Relaxed structures: amorphous SiO2/HfO2 with an oxide layer of 50% B and 50% Ho

Each slab has the added oxide between SiO2 below and HfO2 above. Learned potentials melted, quenched and relaxed it. DFT then relaxed only its middle, for up to 12 steps.

A slab (B4Hf24Ho4O108Si24), relaxed in r2SCAN:
164
Lattice="10.5 0 0 0 10.5 0 0 0 29" pbc="T T F"
O 8.038 7.598 5.258
O 1.297 8.131 5.344
O 9.515 9.741 5.281
O 1.598 0.231 5.508
O 1.614 5.299 5.461
O 8.597 4.931 5.644
O 6.602 9.758 5.737
O 2.584 2.646 5.758
Si 0.568 9.525 5.841
Si 8.099 9.102 5.888
O 4.185 0.449 6.219
Si 8.619 6.443 6.222
Si 1.216 6.733 6.185
Si 2.69 1.112 6.341
O 0.085 3.268 6.256
Si 1.607 3.85 6.266
O 10.165 6.702 6.624
Si 9.147 3.828 6.72
O 7.977 2.748 6.886
Si 5.559 10.349 6.877
O 2.138 6.81 7.52
O 8.351 9.051 7.5
O 0.426 9.484 7.468
O 6.371 1.012 7.624
O 7.773 6.522 7.595
O 2.039 4.202 7.784
O 2.243 1.185 7.91
O 9.152 0.88 8.085
Si 7.746 1.691 8.081
O 5.19 9.317 8.109
O 9.245 4.48 8.228
Si 9.56 9.828 8.255
Si 2.451 5.575 8.532
Si 8.066 5.465 8.775
O 4.051 5.562 8.778
O 6.657 4.666 8.855
Si 2.634 1.133 9.472
O 7.558 2.177 9.611
Si 5.271 4.935 9.553
O 4.113 0.551 9.664
Si 5.082 9.76 9.673
O 9.614 9.385 9.785
O 1.732 5.71 9.937
O 6.512 10.348 10.129
O 1.579 0.169 10.217
O 2.68 2.57 10.237
O 8.215 6.203 10.165
O 4.551 8.567 10.632
Si 7.139 1.162 10.844
O 5.185 4.5 11.03
Si 9.27 9.63 11.356
Si 1.328 5.594 11.537
O 8.423 0.501 11.571
O 10.302 6.113 11.627
Si 8.803 6.634 11.632
O 6.21 2.129 11.743
O 8.603 8.232 11.838
Si 1.549 10.454 11.842
Si 2.419 2.786 11.861
O 1.4 4.016 11.95
O 0.11 9.854 12.219
Si 5.384 3.397 12.297
Si 4.194 8.86 12.252
O 2.642 9.393 12.308
O 1.783 1.432 12.473
O 2.258 6.443 12.457
O 5.159 10.168 12.478
O 3.855 3.024 12.6
O 7.925 5.92 12.759
O 4.389 7.744 13.34
O 6.177 4.142 13.464
B 5.486 0.064 13.749
O 8.804 3.538 13.812
Si 7.708 4.687 13.81
O 6.771 0.32 14.066
Ho 2.657 6.968 14.438
O 0.435 7.568 14.645
O 4.444 0.13 14.66
O 2.471 4.871 15.076
B 0.405 8.799 15.24
O 9.67 9.453 15.24
O 7.874 5.324 15.317
Hf 7.952 10.406 15.591
B 1.488 4.229 15.688
O 7.217 8.516 15.742
O 1.166 2.856 15.867
Ho 9.31 3.488 15.919
Ho 8.939 7.169 15.857
B 4.739 10.101 15.892
O 1.415 9.206 16.041
O 8.146 1.767 16.228
O 0.454 5.051 16.311
O 4.451 8.852 16.285
O 5.662 0.251 16.735
Hf 6.158 8.644 17.483
O 10.339 7.354 17.65
O 2.68 0.247 17.809
Hf 1.495 1.978 17.784
Ho 6.623 2.001 17.828
O 5.306 3.766 17.813
O 7.93 3.981 17.774
O 5.144 6.879 17.765
O 7.708 7.046 17.82
O 7.829 10.148 17.751
O 2.499 3.844 17.927
O 2.396 7.196 17.931
Hf 1.248 9.063 18.079
O 0.115 0.443 18.17
Hf 1.215 5.562 18.181
O 10.453 3.132 18.329
Hf 6.389 5.392 18.285
O 4.984 9.041 19.193
Hf 3.827 0.188 19.444
O 5.006 1.792 19.391
Hf 3.906 3.654 19.362
Hf 9.023 3.806 19.448
Hf 3.847 7.178 19.366
Hf 9.053 7.27 19.37
Hf 8.982 10.473 19.357
O 10.219 5.52 19.508
O 10.29 8.899 19.585
O 8.043 1.904 19.691
O 2.422 1.967 19.788
O 4.999 5.406 19.769
O 2.493 8.956 19.832
O 7.698 5.446 19.901
O 2.484 5.48 19.867
O 7.765 8.855 19.922
O 3.648 0.178 21.516
O 8.899 0.177 21.52
O 3.646 3.678 21.518
O 8.898 3.677 21.522
O 3.648 7.178 21.515
O 8.9 7.176 21.52
O 1.12 0.177 21.708
O 6.37 0.178 21.712
O 1.118 3.678 21.713
O 6.368 3.675 21.712
O 1.119 7.178 21.712
O 6.372 7.176 21.711
Hf 2.234 1.929 21.999
Hf 7.486 1.928 22.005
Hf 2.233 5.429 21.999
Hf 7.485 5.425 22.003
Hf 2.235 8.928 21.997
Hf 7.486 8.927 22.002
Hf 4.898 0.176 23.102
Hf 10.151 0.176 23.103
Hf 4.897 3.675 23.103
Hf 10.148 3.677 23.106
Hf 4.898 7.176 23.099
Hf 10.149 7.177 23.105
O 0.796 1.925 23.526
O 3.603 1.929 23.474
O 6.045 1.926 23.529
O 8.855 1.929 23.479
O 0.795 5.428 23.527
O 3.602 5.432 23.473
O 6.043 5.425 23.524
O 8.853 5.428 23.478
O 0.797 8.927 23.525
O 3.604 8.93 23.472
O 6.045 8.925 23.525
O 8.854 8.93 23.477

A slab (B4Hf24Ho4O108Si24), relaxed in r2SCAN:
164
Lattice="10.5 0 0 0 10.5 0 0 0 29" pbc="T T F"
O 3.55 8.438 5.234
O 6.117 7.909 5.296
O 0.806 8.001 5.429
O 8.722 7.001 5.467
O 2.307 5.9 5.676
O 5.354 0.035 5.894
O 6.654 5.325 5.937
Si 2.321 7.546 5.857
Si 4.986 8.916 5.921
Si 7.18 6.887 6.027
O 6.625 2.439 6.298
Si 10.06 7.42 6.333
Si 6.469 0.862 6.819
O 7.717 10.283 6.762
O 0.992 3.598 6.87
Si 6.401 3.985 6.879
Si 1.484 5.181 6.924
O 0.138 6.085 7.094
O 4.889 4.062 7.449
O 9.618 8.591 7.385
O 7.299 7.582 7.512
O 2.421 7.739 7.471
O 4.834 8.659 7.527
Si 8.091 9.01 7.75
O 7.447 4.266 8.079
Si 1.266 2.675 8.204
O 2.571 5.163 8.15
O 0.709 1.144 8.317
Si 3.432 8.661 8.322
O 2.777 10.134 8.314
O 6.251 1.048 8.443
O 2.889 2.609 8.396
Si 3.678 4.028 8.516
O 7.575 9.43 9.212
Si 1.545 0.111 9.27
O 0.648 3.57 9.423
Si 7.539 5.009 9.473
O 3.859 8.036 9.725
Si 6.649 0.167 9.757
O 4.147 4.191 10.03
O 0.72 9.426 9.958
O 8.894 5.274 10.151
O 6.284 5.451 10.259
O 2.106 0.95 10.501
O 5.216 10.394 10.473
O 9.954 7.469 10.801
O 7.572 0.872 10.875
Si 0.67 3.697 11.03
Si 4.971 4.966 11.177
O 1.99 7.534 11.336
Si 3.567 7.7 11.283
Si 0.645 8.451 11.3
O 9.933 2.763 11.541
Si 9.556 6.09 11.503
O 2.063 3.172 11.691
O 0.397 5.15 11.673
O 4.31 6.324 11.669
Si 2.213 1.569 11.972
Si 4.75 10.374 12.05
O 4.149 8.876 12.245
O 5.452 3.995 12.337
Si 7.593 0.172 12.384
O 7.903 9.136 12.444
O 3.58 0.914 12.512
O 0.494 9.025 12.765
O 6.031 0.325 12.913
O 8.768 6.192 12.852
O 0.956 1.245 12.969
Si 9.992 2.035 12.984
O 8.668 1.114 13.193
Si 5.152 3.781 13.966
O 2.242 5.853 13.974
O 3.711 3.099 14.111
O 9.945 2.947 14.298
Ho 8.092 7.949 14.252
O 6.243 2.695 14.561
O 5.4 5.213 14.634
Ho 0.45 5 14.691
B 2.696 6.67 14.918
Ho 0.78 9.176 14.927
B 5.236 6.49 15.123
O 3.977 7.079 15.138
O 9.278 9.689 15.071
B 5.944 1.637 15.415
O 9.443 6.614 15.396
O 6.351 7.254 15.358
O 6.864 0.651 15.644
Hf 2.86 2.065 15.609
O 1.613 0.487 15.719
Ho 9.022 1.254 15.735
O 1.681 7.264 15.726
O 1.672 3.624 15.846
O 4.785 1.573 16.145
B 9.209 5.932 16.546
O 10.22 5.059 16.942
O 8.111 6.001 17.346
O 5.145 5.864 17.427
O 0.177 9.087 17.438
O 7.921 1.79 17.545
O 0.015 1.939 17.486
O 5.362 9.027 17.579
O 7.888 9.039 17.585
O 2.65 2.067 17.656
O 2.646 9.121 17.674
Hf 6.631 0.15 17.798
O 2.338 5.536 17.8
Hf 6.406 7.309 17.843
Hf 1.278 3.765 17.899
Hf 1.483 7.418 17.882
Hf 1.3 0.267 17.982
O 10.312 7.103 19.008
O 5.085 0.511 19.075
Hf 9.101 2.05 19.134
Hf 4.032 5.543 19.055
Hf 9.211 8.951 19.08
O 5.015 3.779 19.157
Hf 8.983 5.407 19.204
Hf 4.012 9.095 19.153
O 10.286 0.234 19.348
Hf 3.969 2.188 19.265
O 10.307 3.83 19.268
O 5.105 7.33 19.457
O 7.759 0.23 19.575
O 2.545 0.304 19.621
O 2.47 3.707 19.611
O 7.851 3.784 19.619
O 7.785 7.238 19.574
O 2.581 7.402 19.578
O 3.686 2.043 21.264
O 8.935 2.041 21.262
O 3.687 5.532 21.262
O 8.936 5.538 21.262
O 3.689 9.033 21.258
O 8.942 9.035 21.262
O 1.156 2.036 21.453
O 6.407 2.038 21.456
O 1.157 5.535 21.453
O 6.408 5.536 21.459
O 1.162 9.036 21.461
O 6.412 9.034 21.451
Hf 2.273 0.287 21.743
Hf 7.525 0.288 21.739
Hf 2.277 3.787 21.745
Hf 7.525 3.787 21.745
Hf 2.276 7.285 21.74
Hf 7.528 7.285 21.744
Hf 4.939 2.036 22.849
Hf 10.188 2.036 22.847
Hf 10.19 5.535 22.848
Hf 4.941 9.033 22.842
Hf 10.189 9.035 22.849
Hf 4.939 5.534 22.85
O 3.642 0.288 23.214
O 8.89 0.29 23.215
O 3.643 3.793 23.223
O 8.894 3.793 23.22
O 3.646 7.286 23.213
O 8.896 7.288 23.219
O 0.832 0.287 23.272
O 6.083 0.283 23.264
O 0.837 3.784 23.27
O 6.087 3.783 23.274
O 0.838 7.283 23.27
O 6.088 7.287 23.271

A slab (B4Hf24Ho4O108Si24), relaxed in r2SCAN:
164
Lattice="10.5 0 0 0 10.5 0 0 0 29" pbc="T T F"
O 10.174 3.996 5.232
O 0.719 6.55 5.3
O 10.313 9.225 5.392
O 7.575 3.194 5.534
O 9.475 1.37 5.623
O 2.319 4.42 5.61
O 6.128 1.006 5.71
Si 9.132 2.937 5.94
O 4.923 3.544 5.884
Si 0.816 5 5.864
Si 0.765 8.012 6.003
O 2.261 8.677 6.063
Si 6.217 2.586 6.211
O 4.152 6.164 6.152
Si 10.264 0.127 6.277
O 5.412 8.695 6.286
Si 3.755 4.588 6.383
O 3.888 0.28 6.463
O 1.303 0.606 6.493
Si 5.433 10.312 6.604
Si 2.505 10.096 6.865
Si 4.936 7.294 7.029
O 9.269 3.171 7.544
O 0.504 5.069 7.462
O 6.242 6.45 7.476
O 0.287 7.834 7.548
O 9.679 10.195 7.74
O 6.409 2.52 7.836
O 3.454 4.271 7.947
O 8.171 8.088 7.897
O 6.099 10.469 8.087
Si 9.75 4.507 8.329
O 4.032 7.667 8.333
Si 9.619 8.668 8.297
O 8.523 5.543 8.456
Si 7.463 6.754 8.469
O 2.544 9.824 8.458
Si 6.594 1.3 8.897
Si 3.349 8.731 9.337
Si 3.08 3.873 9.433
O 8.037 0.954 9.498
O 1.842 2.883 9.581
O 10.227 4.267 9.851
O 9.93 8.584 9.854
O 6.994 6.881 10.024
O 5.594 1.849 10.069
O 4.446 9.604 10.13
O 2.435 7.894 10.376
Si 0.59 3.164 10.691
O 3.743 4.407 10.709
O 10.153 1.861 10.788
Si 8.732 1.144 10.967
Si 9.735 8.793 11.448
Si 5.974 1.91 11.647
Si 7.105 7.33 11.595
Si 4.847 9.538 11.701
O 9.053 10.238 11.671
O 7.602 2.006 11.754
O 6.138 8.602 11.759
O 8.659 7.688 11.938
Si 2.223 8.132 11.985
O 1.179 3.572 12.102
O 5.431 0.458 12.227
O 0.693 8.68 12.156
O 3.441 9.137 12.411
O 5.292 2.901 12.68
O 6.569 6.295 12.71
O 2.44 6.796 12.85
Ho 3.263 3.819 12.92
O 2.69 2.114 14.095
O 4.46 5.708 14.128
Si 5.898 6.58 14.196
O 7.818 0.814 14.262
Si 2.89 6.302 14.377
Ho 5.829 1.303 14.499
O 2.067 4.92 14.528
O 5.482 8.1 14.504
O 3.918 0.087 14.618
B 2.833 0.933 14.815
Ho 0.413 3.19 14.866
B 8.801 0.335 15.048
O 6.992 6.168 15.334
O 9.91 1.116 15.352
O 2.851 7.486 15.45
O 8.621 9.51 15.538
O 1.967 0.584 15.771
O 9.359 4.457 15.809
O 6.198 2.819 15.942
Hf 4.493 9.075 16.025
O 9.935 6.877 16.258
O 5.682 0.197 16.38
Hf 8.168 7.91 16.501
Hf 7.111 4.439 16.674
B 9.748 5.497 16.734
O 1.131 3.013 16.806
Hf 0.636 0.836 17.233
O 6.057 8.3 17.286
Ho 1.571 7.352 17.369
O 0.146 9.415 17.529
O 0.429 5.186 17.585
O 5.65 5.215 17.62
O 3.304 9.039 17.604
Hf 5.848 1.65 17.734
O 8.499 5.71 17.651
B 1.036 3.933 17.845
O 9.561 1.778 17.993
O 4.043 2.193 17.967
O 3.058 6.124 18.184
O 7.164 3.107 18.345
O 8.311 8.579 18.4
O 1.79 0.646 18.983
O 1.542 3.59 19.04
O 6.817 0.411 19.079
Hf 4.604 5.782 19.189
Hf 6.408 8.762 19.19
Hf 10.059 9.121 19.417
Hf 8.47 2.041 19.535
O 1.387 8.273 19.453
Hf 2.997 2.336 19.61
O 6.686 6.743 19.641
Hf 2.989 9.441 19.562
Hf 8.425 5.779 19.706
O 4.508 7.936 19.894
O 4.154 0.502 20.146
O 9.15 3.924 20.09
O 4.273 3.979 20.102
O 9.554 0.384 20.189
O 9.598 7.262 20.153
O 2.974 2.215 21.768
O 8.225 2.217 21.773
O 2.966 5.701 21.771
O 8.215 5.701 21.773
O 2.972 9.205 21.77
O 8.225 9.204 21.771
O 0.248 2.206 21.963
O 5.499 2.21 21.966
O 0.242 5.703 21.967
O 5.491 5.709 21.972
O 0.249 9.201 21.959
O 5.495 9.206 21.967
Hf 4.384 0.459 22.255
Hf 9.635 0.453 22.253
Hf 4.378 3.957 22.258
Hf 9.625 3.953 22.259
Hf 4.378 7.456 22.258
Hf 9.63 7.452 22.256
Hf 1.716 2.206 23.351
Hf 6.967 2.209 23.355
Hf 1.711 5.701 23.355
Hf 6.962 5.706 23.359
Hf 1.715 9.202 23.351
Hf 6.965 9.206 23.353
O 3.006 0.458 23.719
O 8.258 0.458 23.72
O 3.002 3.955 23.729
O 8.252 3.957 23.734
O 3.003 7.454 23.726
O 8.255 7.454 23.724
O 0.567 0.452 23.778
O 5.818 0.457 23.781
O 0.561 3.953 23.785
O 5.811 3.957 23.787
O 0.563 7.455 23.783
O 5.813 7.461 23.788

A slab (B4Hf24Ho4O108Si24), relaxed in r2SCAN:
164
Lattice="10.5 0 0 0 10.5 0 0 0 29" pbc="T T F"
O 3.506 0.895 5.25
O 6.03 0.002 5.377
O 0.724 1.404 5.4
O 8.492 1.073 5.478
O 3.828 8.836 5.689
Si 4.524 10.298 5.913
Si 2.151 1.126 6.133
O 1.508 7.546 6.25
Si 7.138 0.727 6.322
Si 9.848 1.529 6.257
O 7.426 4.479 6.306
O 4.62 3.964 6.362
O 1.972 4.996 6.459
O 9.909 5.659 6.54
O 9.697 3.078 6.664
Si 2.565 8.672 6.733
O 6.497 2.115 6.893
Si 0.924 6.165 6.924
O 1.912 10.171 6.854
O 2.488 2.455 7.028
Si 6.124 3.7 6.965
Si 3.104 3.962 7.029
Si 8.919 4.444 7.012
O 7.571 10.186 7.506
O 4.598 0.019 7.551
O 9.974 0.565 7.57
O 3.237 8.404 8.207
Si 8.942 10.105 8.388
O 6.092 4.233 8.508
O 3.309 4.565 8.494
O 0.801 6.593 8.493
O 8.658 4.427 8.63
O 9.435 8.549 8.623
Si 4.135 9.627 8.836
Si 4.735 4.888 9.258
O 4.748 6.485 9.258
Si 10.402 7.552 9.452
O 5.485 8.907 9.471
O 7.237 6.648 9.564
O 8.914 0.087 9.914
Si 8.356 5.502 9.884
Si 5.841 7.401 10.024
O 3.378 10.387 10.023
O 9.631 6.418 10.288
O 0.473 8.697 10.488
O 4.554 2.054 10.751
O 4.825 4.529 10.838
Si 9.977 9.926 10.963
Si 3.941 0.687 11.298
O 8.092 4.711 11.284
O 0.346 0.718 11.369
O 5.776 7.352 11.63
Si 4.985 3.231 11.784
O 8.999 9.406 12.132
O 6.528 2.934 12.233
O 5.106 10.464 12.174
O 2.771 1.014 12.351
Si 1.232 0.757 12.707
Si 7.601 4.052 12.666
B 8.594 8.489 13.014
O 4.143 3.282 13.14
O 9.32 7.378 13.387
O 8.801 3.286 13.512
O 1.033 9.906 13.505
B 5.011 10.165 13.487
O 0.727 2.059 13.605
O 6.884 5.09 13.723
Ho 5.805 7.243 13.663
O 7.415 8.753 13.694
O 4.408 9.011 13.931
Si 9.884 2.486 14.399
O 5.448 0.504 14.534
Ho 4.135 2.464 15.029
Si 9.383 7.226 15.022
O 9.36 1.188 15.234
O 4.657 5.593 15.268
O 0.166 6.255 15.368
Ho 7.676 10.083 15.444
O 2.86 0.763 15.538
Ho 0.87 10.15 15.547
O 10.405 3.546 15.592
O 2.383 4.798 15.559
O 8.028 6.534 15.573
O 9.533 8.752 15.583
Hf 6.734 5.023 15.868
Hf 4.161 9.729 15.922
O 6.033 3.128 16.023
Si 0.784 4.904 15.969
B 3.502 5.591 16.008
O 5.968 8.569 15.979
O 2.473 8.606 16.054
O 3.339 6.195 17.235
O 4.915 0.786 17.371
O 8.066 4.385 17.503
O 6.002 5.943 17.514
O 0.543 4.784 17.58
O 7.593 9.719 17.581
O 3.875 3.338 17.704
O 7.86 1.835 17.824
O 1.052 9.891 17.761
Hf 6.37 8.061 17.904
O 4.282 8.829 17.933
O 1.154 2.285 18.023
Hf 5.957 2.505 17.988
Hf 9.577 2.969 17.985
Hf 2.237 8.135 18.015
O 8.248 7.313 18.301
O 0.316 7.443 18.37
Si 2.612 2.81 18.575
Hf 4.397 5.531 19.09
B 9.473 7.693 19.058
Hf 7.677 5.535 19.24
Hf 7.893 0.21 19.252
Hf 1.045 0.447 19.338
O 9.696 1.258 19.316
Hf 4.492 10.422 19.254
O 2.953 1.423 19.392
Hf 0.768 5.681 19.398
O 5.969 4.025 19.497
O 2.605 6.612 19.503
O 6.07 1.256 19.606
O 2.424 4.019 19.659
O 9.558 4.003 19.66
O 5.904 6.674 19.704
O 9.41 9.023 19.669
O 6.17 9.246 19.676
O 2.552 9.379 19.728
O 9.482 6.536 19.991
O 0.803 5.111 21.362
O 4.288 5.112 21.362
O 7.792 5.111 21.358
O 0.801 10.362 21.366
O 4.296 10.36 21.37
O 7.8 10.361 21.372
O 0.802 2.585 21.565
O 4.299 2.584 21.563
O 7.804 2.586 21.56
O 0.796 7.836 21.558
O 4.295 7.835 21.564
O 7.797 7.835 21.555
Hf 6.049 3.701 21.844
Hf 9.553 3.7 21.847
Hf 2.55 3.702 21.851
Hf 2.546 8.953 21.851
Hf 6.047 8.952 21.854
Hf 9.548 8.953 21.85
Hf 0.796 6.366 22.948
Hf 4.293 6.363 22.948
Hf 7.795 6.365 22.943
Hf 0.802 1.113 22.954
Hf 4.301 1.115 22.954
Hf 7.802 1.118 22.954
O 2.546 5.073 23.324
O 6.043 5.072 23.313
O 9.546 5.074 23.314
O 2.548 10.322 23.326
O 6.05 10.322 23.327
O 9.555 10.322 23.324
O 2.552 2.264 23.381
O 6.053 2.265 23.373
O 9.551 2.265 23.381
O 2.542 7.515 23.377
O 6.048 7.512 23.376
O 9.543 7.514 23.375

A slab (B4Hf24Ho4O108Si24), relaxed in r2SCAN:
164
Lattice="10.5 0 0 0 10.5 0 0 0 29" pbc="T T F"
O 4.682 3.587 5.337
O 3.889 1.062 5.422
O 7.399 4.626 5.449
O 5.248 6.187 5.415
O 4.439 8.883 5.512
O 2.062 2.992 5.774
Si 5.783 4.693 5.833
O 0.279 1.008 5.854
O 9.86 3.636 6.026
Si 3.622 2.554 6.061
O 8.658 9.953 6.11
O 9.553 6.292 6.184
Si 5.192 7.603 6.21
Si 4.602 10.347 6.219
Si 0.587 2.57 6.346
Si 8.778 4.847 6.35
O 6.201 0.14 6.386
O 6.732 8.081 6.487
O 0.325 8.695 6.621
Si 10.162 10.208 6.651
Si 7.301 9.563 6.889
Si 10.303 7.266 7.275
O 5.727 4.439 7.425
O 4.367 7.405 7.58
O 3.867 2.398 7.68
O 4.069 10.345 7.764
O 8.222 4.952 7.896
O 1.017 6.368 7.891
O 0.714 2.523 7.962
O 10.142 0.188 8.206
O 9.318 7.638 8.519
O 7.586 9.566 8.492
Si 6.739 4.906 8.583
Si 4.22 1.172 8.706
O 8.752 2.162 8.867
Si 10.347 1.604 8.973
O 5.828 1.441 9.073
Si 4.479 6.776 9.053
O 3.172 5.927 9.265
O 5.871 5.969 9.389
Si 1.604 6.329 9.413
Si 8.513 8.648 9.481
Si 7.273 2.084 9.576
O 6.819 3.702 9.776
O 3.225 1.089 10.025
O 1.354 7.827 9.955
O 4.713 8.001 10.075
O 0.597 1.639 10.371
O 7.415 7.92 10.386
O 1.131 5.269 10.528
O 9.635 9.268 10.477
O 7.7 1.243 10.877
Si 0.569 8.72 11.048
Si 1.929 1.013 11.087
O 3.299 3.772 11.131
Si 5.967 8.241 11.07
O 1.545 9.959 11.337
O 5.924 9.796 11.469
Si 2.155 4.747 11.735
Ho 5.172 4.191 11.869
Si 6.796 0.541 12.021
O 5.728 1.814 12.216
O 3.205 5.97 12.283
O 5.963 7.139 12.262
O 0.3 7.81 12.359
O 3.516 8.328 12.537
O 2.017 1.612 12.605
O 1.296 4.302 12.977
O 8.46 6.767 13.07
B 3.1 7.134 13.069
O 7.684 0.063 13.226
B 4.793 1.77 13.272
Si 6.903 6.678 13.524
O 4.467 3.043 13.643
Si 9.861 7.395 13.622
O 6.321 5.147 13.694
O 4.432 0.584 13.77
O 10.117 1.235 13.824
Si 1.204 1.4 14.068
Hf 3.353 9.449 14.173
O 2.649 7.184 14.368
O 9.612 8.728 14.543
O 1.721 10.448 14.623
O 0.028 6.406 14.698
Hf 8.902 0.092 14.844
O 6.683 7.577 14.821
O 7.08 2.683 14.989
Ho 1.615 4.868 14.979
O 1.348 2.473 15.345
Hf 5.464 4.06 15.266
O 3.726 4.991 15.299
B 6.443 1.674 15.595
O 6.953 0.406 15.669
O 4.388 8.796 15.672
O 5.177 2.046 16.123
Hf 6.396 8.925 16.301
O 9.635 0.758 16.683
Ho 3.897 6.824 16.68
Ho 10.119 7.473 16.651
O 8.396 8.983 16.874
O 5.641 5.066 16.974
O 1.863 5.979 17.109
O 9.056 5.835 17.206
O 2.362 0.677 17.447
Hf 0.642 1.752 17.351
O 5.734 7.656 17.655
O 5.512 10.317 17.682
Hf 4.251 1.535 17.891
O 0.527 3.587 18.123
O 8.312 3.007 18.288
O 3.472 3.333 18.373
O 0.242 8.791 18.362
O 3.335 8.406 18.511
B 7.35 2.183 18.717
O 6.007 2.594 18.672
Hf 8.9 9.851 18.725
Hf 9.132 4.784 18.779
Hf 2.008 4.859 18.781
Hf 5.519 4.618 18.88
Hf 1.965 9.748 18.925
Hf 5.326 9.01 19.117
O 0.32 0.745 19.216
O 7.612 0.957 19.271
O 3.869 5.779 19.291
O 7.357 8.847 19.333
O 7.255 5.494 19.4
O 3.827 0.374 19.499
O 0.323 5.809 19.453
O 2.055 4.625 21.033
O 5.554 4.625 21.032
O 9.049 4.626 21.035
O 2.064 9.875 21.029
O 5.566 9.874 21.034
O 9.06 9.877 21.03
O 2.057 1.904 21.223
O 5.559 1.903 21.23
O 9.057 1.907 21.226
O 2.058 7.153 21.227
O 5.561 7.154 21.229
O 9.059 7.154 21.228
Hf 0.307 0.792 21.509
Hf 3.808 0.79 21.513
Hf 7.308 0.79 21.516
Hf 0.307 6.04 21.515
Hf 3.808 6.041 21.514
Hf 7.308 6.039 21.517
Hf 2.055 3.376 22.616
Hf 5.555 3.378 22.618
Hf 9.055 3.377 22.62
Hf 2.061 8.628 22.615
Hf 5.563 8.627 22.619
Hf 9.062 8.627 22.616
O 0.307 2.229 23.04
O 3.803 2.232 23.038
O 7.306 2.23 23.044
O 0.3 4.672 22.989
O 3.804 4.675 22.99
O 7.298 4.672 22.993
O 0.312 7.481 23.043
O 3.81 7.484 23.038
O 7.312 7.48 23.044
O 0.311 9.923 22.982
O 3.813 9.926 22.99
O 7.314 9.923 22.992

A slab (B4Hf24Ho4O108Si24), relaxed in r2SCAN:
164
Lattice="10.5 0 0 0 10.5 0 0 0 29" pbc="T T F"
O 6.951 3.549 5.304
O 6.337 0.711 5.374
O 8.089 6.135 5.63
O 4.456 2.57 5.675
O 9.718 8.455 5.687
Si 6.037 2.273 5.816
O 1.895 8.942 5.838
O 7.079 8.586 5.856
O 0.237 0.528 5.981
Si 8.378 7.651 6.222
O 2.039 2.406 6.311
Si 7.242 4.876 6.277
Si 0.393 9.435 6.28
O 4.548 9.423 6.346
Si 6.135 9.835 6.295
O 3.613 6.975 6.366
O 5.799 5.492 6.67
Si 3.227 8.515 6.693
O 9.952 2.892 6.802
Si 0.662 1.818 6.887
Si 3.451 2.865 6.93
O 3.433 4.455 7.213
Si 4.321 5.8 7.236
O 6.229 2.314 7.413
O 8.01 4.345 7.621
O 8.595 7.397 7.809
O 6.647 10.227 7.793
O 0.296 9.447 7.893
Si 8.977 3.139 8.085
O 3.767 2.085 8.348
O 2.76 8.645 8.267
Si 6.831 1.205 8.414
O 0.946 1.65 8.498
O 8.358 1.677 8.516
O 4.397 6.359 8.733
Si 1.286 8.733 8.955
O 0.512 7.299 9.131
Si 9.35 7.257 9.23
O 9.922 3.522 9.363
O 5.848 1.218 9.717
Si 0.801 2.729 9.725
Si 4.328 1.828 9.831
O 2.076 3.638 10.003
O 8.883 5.916 10
O 8.704 8.521 10.026
Si 5.172 6.799 10.088
O 5.929 8.238 10.104
O 1.404 9.594 10.298
O 6.28 5.693 10.396
O 3.283 0.923 10.691
O 4.71 3.206 10.686
Si 7.34 8.584 10.907
O 0.699 1.662 10.976
Si 1.763 0.453 11.112
Si 7.781 5.474 11.116
O 7.459 3.792 11.15
O 4.016 6.719 11.31
Si 6.023 3.281 11.724
Ho 2.979 4.468 11.741
O 7.332 9.955 11.678
O 7.521 7.221 11.91
O 1.007 5.06 12.139
O 8.797 5.391 12.563
O 5.972 1.949 12.657
O 2.248 8.026 12.739
O 1.591 10.492 12.667
O 5.54 4.388 12.84
Si 3.679 7.32 12.833
O 10.1 8.531 12.833
Si 10.302 4.877 13.117
O 2.915 2.859 13.253
Si 1.104 9.059 13.258
O 4.877 8.285 13.376
Ho 7.318 0.445 13.517
Hf 8.758 7.381 13.617
O 10.368 3.418 13.829
O 3.55 6.015 13.778
O 7.952 2.55 13.957
O 7.106 8.734 14.102
B 2.448 2.208 14.217
O 10.309 6.06 14.265
B 5.934 8.058 14.252
Hf 6.075 3.358 14.515
O 9.609 0.805 14.593
Si 9.381 2.425 14.658
O 1.042 9.092 14.869
O 2.014 1.57 15.211
O 5.858 7.117 15.253
O 6.017 1.397 15.44
O 7.385 4.557 15.423
O 4.601 4.096 15.661
Hf 4.271 6.001 15.711
O 9.002 7.873 15.657
Ho 0.575 7.072 15.969
Ho 0.557 0.28 16.138
O 2.794 7.315 16.101
O 9.48 2.8 16.25
B 5.94 1.531 16.782
Hf 8.2 4.103 17.13
O 9.44 5.759 17.218
Hf 8.008 7.447 17.321
O 6.638 2.6 17.457
O 1.097 8.949 17.511
O 6.894 9.033 17.5
O 5.153 0.85 17.685
O 6.939 5.768 17.773
O 1.381 5.963 17.769
O 1.629 2.47 17.991
O 4.194 6.182 17.958
Hf 2.685 7.621 18.103
O 9.825 0.487 18.202
O 3.908 8.996 18.73
B 2.359 3.288 18.822
O 9.338 7.701 18.865
O 3.709 3.289 18.962
O 9.439 3.848 18.958
Hf 10.469 5.727 19.049
Hf 5.75 9.458 19.012
Hf 0.061 2.122 19.172
Hf 5.454 2.308 19.207
Hf 5.623 5.807 19.238
Hf 0.118 9.34 19.219
O 1.494 4.016 19.699
O 6.435 4.006 19.726
O 1.355 7.589 19.746
O 6.417 7.569 19.725
O 1.216 0.49 19.833
O 6.52 0.65 19.808
O 0.092 2.293 21.37
O 5.341 2.293 21.377
O 0.092 5.793 21.371
O 5.341 5.792 21.377
O 0.093 9.292 21.372
O 5.342 9.292 21.376
O 2.619 2.288 21.572
O 7.867 2.288 21.572
O 2.619 5.788 21.57
O 7.868 5.789 21.571
O 2.621 9.288 21.568
O 7.87 9.287 21.572
Hf 1.508 0.538 21.856
Hf 6.757 0.537 21.861
Hf 1.507 4.038 21.855
Hf 6.756 4.038 21.861
Hf 1.507 7.538 21.854
Hf 6.756 7.538 21.861
Hf 4.092 2.287 22.961
Hf 9.345 2.287 22.956
Hf 4.091 5.787 22.961
Hf 9.344 5.788 22.957
Hf 4.092 9.286 22.959
Hf 9.345 9.286 22.958
O 0.139 0.541 23.328
O 5.388 0.54 23.333
O 0.139 4.039 23.327
O 5.388 4.04 23.335
O 0.14 7.54 23.329
O 5.388 7.541 23.334
O 2.947 0.537 23.383
O 8.199 0.537 23.384
O 2.947 4.039 23.383
O 8.199 4.038 23.383
O 2.946 7.537 23.382
O 8.199 7.537 23.385
